Relaxed structures: Sc2In3

Films of Sc2In3 were cut with (100) or (110) faces. Each has the bulk's composition, and bare surfaces. Indices refer to the conventional cell of the ordered crystal (P4/m). On the cubic axes of the simpler crystal in which Sc and In aren't told apart, (100) is of the type {310} and (110) is of the type {210}. The in-plane lattice was held at the bulk's, and all atoms relaxed.

Sc2In3 (P4/m), relaxed in PBEsol:
{"group": "P4/m", "cell": {"a": 7.093, "c": 4.355}, "sites": [["In", "1a", 0, 0, 0], ["In", "1d", 0.5, 0.5, 0.5], ["In", "4k", 0.1035, 0.685, 0.5], ["Sc", "4j", 0.1971, 0.3771, 0]]}

The (100) surface of Sc2In3 (P4/m), 10.6 Å film, relaxed in r2SCAN:
15
Lattice="7.1607 0 0 0 4.4063 0 0 0 22.7177" pbc="T T F"
In 6.62 2.203 6.478
Sc 1.583 0 6.939
In 3.649 2.203 7.732
Sc 5.764 0 8.545
In 0.782 2.203 9.141
Sc 2.72 0 9.98
In 4.911 2.203 10.57
In 0 0 11.359
In 2.25 2.203 12.148
Sc 4.441 0 12.738
In 6.379 2.203 13.577
Sc 1.397 0 14.173
In 3.512 2.203 14.986
Sc 5.578 0 15.779
In 0.541 2.203 16.24

The (100) surface of Sc2In3 (P4/m), 10.6 Å film, relaxed in PBEsol:
15
Lattice="7.0928 0 0 0 4.3548 0 0 0 22.7177" pbc="T T F"
In 6.547 2.177 6.509
Sc 1.57 0 7.005
In 3.626 2.177 7.777
Sc 5.712 0 8.569
In 0.771 2.177 9.162
Sc 2.701 0 9.993
In 4.876 2.177 10.587
In 0 0 11.359
In 2.217 2.177 12.131
Sc 4.392 0 12.725
In 6.321 2.177 13.556
Sc 1.381 0 14.149
In 3.467 2.177 14.941
Sc 5.523 0 15.713
In 0.546 2.177 16.209

The (110) surface of Sc2In3 (P4/m), 10.0 Å film, relaxed in r2SCAN:
20
Lattice="4.4063 0 0 0 10.1267 0 0 0 22.2873" pbc="T T F"
In 2.203 6.258 6.626
Sc 0 1.124 6.815
In 2.203 3.013 7.435
Sc 0 7.99 7.84
In 0 4.901 8.207
In 2.203 10.082 8.555
Sc 0 2.17 9.652
In 2.203 7.184 9.705
In 2.203 4.046 10.653
Sc 0 9.232 10.904
Sc 0 5.958 11.384
In 2.203 1.018 11.634
Sc 0 2.893 12.635
In 2.203 8.006 12.582
In 2.203 5.108 13.732
In 0 0.162 14.08
Sc 0 7.2 14.448
In 2.203 2.05 14.853
Sc 0 3.94 15.473
In 2.203 8.932 15.661

The (110) surface of Sc2In3 (P4/m), 10.0 Å film, relaxed in PBEsol:
20
Lattice="4.3548 0 0 0 10.0307 0 0 0 22.2873" pbc="T T F"
In 2.177 6.209 6.653
Sc 0 1.096 6.86
In 2.177 2.99 7.477
Sc 0 7.936 7.859
In 0 4.879 8.287
In 2.177 9.991 8.597
Sc 0 2.136 9.665
In 2.177 7.11 9.715
In 2.177 4.008 10.648
Sc 0 9.14 10.887
Sc 0 5.906 11.401
In 2.177 1.007 11.639
Sc 0 2.879 12.622
In 2.177 7.936 12.573
In 2.177 5.055 13.69
In 0 0.136 14.001
Sc 0 7.11 14.428
In 2.177 2.025 14.81
Sc 0 3.919 15.427
In 2.177 8.837 15.635
